Relaxed structures: Sc3Si5

One point defect at a time was put into Sc3Si5: Si-on-Sc antisite; Si interstitial; Sc interstitial. The perfect cell has 24 atoms. Its lattice was held, and the atoms relaxed.

Sc3Si5 (P31m), relaxed in r2SCAN+D3(BJ):
{"group": "P31m", "cell": {"a": 6.261, "c": 3.856}, "sites": [["Sc", "3c", 0, 0.6404, 0], ["Si", "2b", "1/3", "2/3", 0.5004], ["Si", "3c", 0, 0.2511, 0.4997]]}

A neutral Si-on-Sc antisite in Sc3Si5 (P31m), 24-atom cell, relaxed in r2SCAN:
24
Lattice="-6.2996 0 3.8854 3.1498 -5.4556 3.8854 3.1498 5.4556 3.8854" pbc="T T T"
Si 0.934 -1.406 1.93
Si -1.571 0 1.924
Si 0.934 1.406 1.93
Sc 2.023 -3.47 3.882
Sc -1.037 -1.928 3.854
Si -5.658 0 3.862
Sc 2.323 0 3.924
Sc -1.037 1.928 3.854
Sc 2.023 3.47 3.882
Si -2.244 -3.988 5.842
Si -3.055 -1.758 5.779
Si 3.19 -1.841 5.814
Si 0.854 -1.421 5.825
Si -1.425 0 5.835
Si 4.668 0 5.842
Si 0.854 1.421 5.825
Si -3.055 1.758 5.779
Si 3.19 1.841 5.814
Si -2.244 3.988 5.842
Si 0.053 -3.667 5.899
Si 0.053 3.667 5.899
Sc 2.305 0 7.749
Sc -1.04 -1.925 7.802
Sc -1.04 1.925 7.802

A neutral Si-on-Sc antisite in Sc3Si5 (P31m), 24-atom cell, relaxed in PBEsol:
24
Lattice="-6.2684 0 3.8306 3.1342 -5.4286 3.8306 3.1342 5.4286 3.8306" pbc="T T T"
Si 0.899 -1.4 1.933
Si -1.514 0 1.907
Si 0.899 1.4 1.933
Sc 2.024 -3.45 3.829
Sc -1.038 -1.948 3.817
Si -5.564 0 3.801
Sc -1.038 1.948 3.817
Sc 2.024 3.45 3.829
Sc 2.307 0 3.866
Si -2.253 -3.959 5.725
Si 3.178 -1.811 5.736
Si -3.06 -1.726 5.676
Si 0.84 -1.406 5.747
Si -1.403 0 5.744
Si 0.84 1.406 5.747
Si -3.06 1.726 5.676
Si 3.178 1.811 5.736
Si -2.253 3.959 5.725
Si 0.054 -3.668 5.833
Si 4.712 0 5.758
Si 0.054 3.668 5.833
Sc 2.294 0 7.645
Sc -1.06 -1.927 7.676
Sc -1.06 1.927 7.676

A neutral Si-on-Sc antisite in Sc3Si5 (P31m), 24-atom cell, relaxed in r2SCAN+D3(BJ):
24
Lattice="-6.261 0 3.8556 3.1305 -5.4222 3.8556 3.1305 5.4222 3.8556" pbc="T T T"
Si 0.919 -1.393 1.922
Si -1.545 0 1.911
Si 0.919 1.393 1.922
Sc -1.033 -1.925 3.829
Si -5.618 0 3.831
Sc -1.033 1.925 3.829
Sc 2.011 -3.44 3.853
Sc 2.313 0 3.892
Sc 2.011 3.44 3.853
Si -3.041 -1.741 5.728
Si -3.041 1.741 5.728
Si -2.236 -3.965 5.788
Si 3.173 -1.824 5.771
Si 0.846 -1.406 5.782
Si -1.411 0 5.788
Si 4.664 0 5.798
Si 0.846 1.406 5.782
Si 3.173 1.824 5.771
Si -2.236 3.965 5.788
Si 0.054 -3.651 5.858
Si 0.054 3.651 5.858
Sc -1.04 -1.918 7.738
Sc 2.295 0 7.691
Sc -1.04 1.918 7.738

A neutral Si interstitial in Sc3Si5 (P31m), 24-atom cell, relaxed in r2SCAN:
{"group": "R3m", "cell": {"a": 10.911, "c": 11.656}, "sites": [["Sc", "9b", 0.062, 0.531, 0.6669], ["Sc", "9b", 0.0984, 0.5492, 0.9975], ["Sc", "9b", 0.0988, 0.5494, 0.3388], ["Si", "3a", 0, 0, 0.9979], ["Si", "9b", 0.1616, 0.0808, 0.5032], ["Si", "9b", 0.175, 0.0875, 0.1592], ["Si", "9b", 0.1782, 0.0891, 0.8403], ["Si", "18c", 0.004, 0.3368, 0.168]]}

A neutral Si interstitial in Sc3Si5 (P31m), 24-atom cell, relaxed in PBEsol:
{"group": "R3m", "cell": {"a": 10.857, "c": 11.492}, "sites": [["Sc", "9b", 0.0627, 0.5313, 0.6665], ["Sc", "9b", 0.0982, 0.5491, 0.3386], ["Sc", "9b", 0.0985, 0.5492, 0.9981], ["Si", "3a", 0, 0, 0.9982], ["Si", "9b", 0.1606, 0.0803, 0.5035], ["Si", "9b", 0.1742, 0.0871, 0.1601], ["Si", "9b", 0.1768, 0.0884, 0.8392], ["Si", "18c", 0.0044, 0.3371, 0.168]]}

A neutral Si interstitial in Sc3Si5 (P31m), 24-atom cell, relaxed in r2SCAN+D3(BJ):
{"group": "R3m", "cell": {"a": 10.844, "c": 11.567}, "sites": [["Sc", "9b", 0.062, 0.531, 0.6668], ["Sc", "9b", 0.0979, 0.549, 0.9977], ["Sc", "9b", 0.0983, 0.5492, 0.3387], ["Si", "3a", 0, 0, 0.9981], ["Si", "9b", 0.1611, 0.0806, 0.5033], ["Si", "9b", 0.1742, 0.0871, 0.1596], ["Si", "9b", 0.1773, 0.0887, 0.8399], ["Si", "18c", 0.004, 0.3368, 0.1679]]}

A neutral Sc interstitial in Sc3Si5 (P31m), 24-atom cell, relaxed in r2SCAN:
25
Lattice="-6.2996 0 3.8854 3.1498 -5.4556 3.8854 3.1498 5.4556 3.8854" pbc="T T T"
Si 0.74 -1.602 1.865
Si 0.74 1.602 1.865
Sc -1.287 0 2.223
Sc 1.811 -3.21 3.927
Sc 1.978 0 3.85
Sc 1.811 3.21 3.927
Sc -1.229 -2.202 4.028
Sc -3.827 0 3.957
Sc -1.229 2.202 4.028
Si -1.551 0 5.765
Si -3.214 -1.776 5.911
Si 3.02 -1.695 5.894
Si 0.656 -1.333 5.909
Si 4.603 0 5.925
Si 0.656 1.333 5.909
Si 3.02 1.695 5.894
Si -3.214 1.776 5.911
Si -2.352 -3.983 5.993
Si 0.008 -3.655 5.952
Si 0.008 3.655 5.952
Si -2.352 3.983 5.993
Si 6.225 0 7.767
Sc -1.209 -1.887 7.862
Sc 2.125 0 7.935
Sc -1.209 1.887 7.862

A neutral Sc interstitial in Sc3Si5 (P31m), 24-atom cell, relaxed in PBEsol:
25
Lattice="-6.2684 0 3.8306 3.1342 -5.4286 3.8306 3.1342 5.4286 3.8306" pbc="T T T"
Si -0.063 0 0.049
Si 0.733 -1.587 1.839
Si 0.733 1.587 1.839
Sc -1.279 0 2.274
Sc 1.975 0 3.789
Sc 1.794 -3.215 3.867
Sc -3.805 0 3.901
Sc 1.794 3.215 3.867
Sc -1.229 -2.22 3.972
Sc -1.229 2.22 3.972
Si -1.539 0 5.65
Si -3.196 -1.774 5.826
Si 3.001 -1.677 5.792
Si 0.645 -1.325 5.815
Si 4.612 0 5.842
Si 0.645 1.325 5.815
Si 3.001 1.677 5.792
Si -3.196 1.774 5.826
Si -2.351 -3.986 5.904
Si 0.015 -3.649 5.869
Si 0.015 3.649 5.869
Si -2.351 3.986 5.904
Sc -1.204 -1.875 7.745
Sc -1.204 1.875 7.745
Sc 2.122 0 7.816

A neutral Sc interstitial in Sc3Si5 (P31m), 24-atom cell, relaxed in r2SCAN+D3(BJ):
25
Lattice="-6.261 0 3.8556 3.1305 -5.4222 3.8556 3.1305 5.4222 3.8556" pbc="T T T"
Si 0.736 -1.59 1.849
Si 0.736 1.59 1.849
Sc -1.278 0 2.246
Sc 1.972 0 3.817
Sc 1.796 -3.196 3.897
Sc -3.804 0 3.927
Sc 1.796 3.196 3.897
Sc -1.225 -2.201 3.995
Sc -1.225 2.201 3.995
Si -1.54 0 5.706
Si 3.002 -1.679 5.84
Si 3.002 1.679 5.84
Si -2.346 -3.972 5.944
Si 0.006 -3.635 5.907
Si -3.193 -1.77 5.864
Si 0.65 -1.321 5.859
Si 4.592 0 5.881
Si 0.65 1.321 5.859
Si -3.193 1.77 5.864
Si 0.006 3.635 5.907
Si -2.346 3.972 5.944
Si 6.19 0 7.732
Sc -1.202 -1.873 7.799
Sc -1.202 1.873 7.799
Sc 2.116 0 7.872
